Relaxed crystal structures

SrSnSe2 (P21/c), relaxed in r2SCAN+rVV10:
{"group": "P2_1/c", "cell": {"a": 6.179, "b": 12.273, "c": 6.206, "beta": 94.8}, "sites": [["Sr", "4e", 0.9662, 0.1243, 0.2361], ["Sn", "4e", 0.4794, 0.13, 0.7088], ["Se", "4e", 0.9226, 0.1234, 0.7321], ["Se", "4e", 0.4621, 0.1477, 0.1511]]}
